Relaxed crystal structures

NaAlSiO4 (I-4), relaxed in r2SCAN:
{"group": "I-4", "cell": {"a": 4.982, "c": 7.47}, "sites": [["Si", "2a", 0, 0, 0], ["Al", "2c", 0, 0.5, 0.25], ["Na", "2d", 0, 0.5, 0.75], ["O", "8g", 0.1306, 0.2352, 0.1225]]}

NaAlGeO4 (I-4), relaxed in r2SCAN:
{"group": "I-4", "cell": {"a": 5.065, "c": 7.641}, "sites": [["Ge", "2a", 0, 0, 0], ["Al", "2c", 0, 0.5, 0.25], ["Na", "2d", 0, 0.5, 0.75], ["O", "8g", 0.1481, 0.2455, 0.1278]]}

LiAlSiO4 (I-4), relaxed in r2SCAN:
{"group": "I-4", "cell": {"a": 4.604, "c": 7.6}, "sites": [["Si", "2a", 0, 0, 0], ["Al", "2c", 0, 0.5, 0.25], ["Li", "2d", 0, 0.5, 0.75], ["O", "8g", 0.173, 0.2278, 0.1255]]}

KAlSiO4 (I-4), relaxed in r2SCAN:
{"group": "I-4", "cell": {"a": 5.32, "c": 7.591}, "sites": [["Si", "2a", 0, 0, 0], ["Al", "2c", 0, 0.5, 0.25], ["K", "2d", 0, 0.5, 0.75], ["O", "8g", 0.0742, 0.2399, 0.1203]]}

MgAlBO4 (I-4), relaxed in r2SCAN:
{"group": "I-4", "cell": {"a": 4.542, "c": 6.874}, "sites": [["B", "2a", 0, 0, 0], ["Al", "2c", 0, 0.5, 0.25], ["Mg", "2d", 0, 0.5, 0.75], ["O", "8g", 0.1688, 0.2102, 0.1202]]}

CaAlBO4 (P21), relaxed in r2SCAN:
{"group": "P2_1", "cell": {"a": 4.845, "b": 6.818, "c": 4.851, "beta": 90.66}, "sites": [["Ca", "2a", 0.206, 0, 0.2565], ["Al", "2a", 0.2719, 0.5053, 0.2782], ["B", "2a", 0.2333, 0.7571, 0.7764], ["O", "2a", -0.0184, 0.8328, 0.6275], ["O", "2a", 0.1282, 0.6644, 0.032], ["O", "2a", 0.3675, 0.6174, 0.591], ["O", "2a", 0.4227, 0.913, 0.8541]]}

SrAlBO4 (I-4), relaxed in HSEsol:
{"group": "I-4", "cell": {"a": 4.972, "c": 6.987}, "sites": [["B", "2a", 0, 0, 0], ["Al", "2c", 0, 0.5, 0.25], ["Sr", "2d", 0, 0.5, 0.75], ["O", "8g", 0.1024, 0.2257, 0.1141]]}

LiAlSiO4 (P6422), relaxed in r2SCAN:
{"group": "P6_422", "cell": {"a": 5.301, "c": 11.006}, "sites": [["Li", "3b", 0, 0, 0.5], ["Si", "3c", 0.5, 0, 0], ["Al", "3d", 0.5, 0, 0.5], ["O", "12k", 0.1855, 0.3997, 0.249]]}
